Relaxed crystal structures

FeF3 (I4/mcm), relaxed in r2SCAN+U:
{"group": "I4/mcm", "cell": {"a": 5.363, "c": 7.711}, "sites": [["Fe", "4c", 0, 0, 0], ["F", "4a", 0, 0, 0.25], ["F", "8h", 0.2028, 0.7028, 0]]}

FeF3 (Cmcm), relaxed in r2SCAN+U:
{"group": "Cmcm", "cell": {"a": 7.49, "b": 7.59, "c": 7.6}, "sites": [["Fe", "8d", 0.25, 0.25, 0], ["F", "8e", 0.2963, 0, 0], ["F", "8f", 0, 0.2053, 0.044], ["F", "8g", 0.2941, 0.2579, 0.25]]}
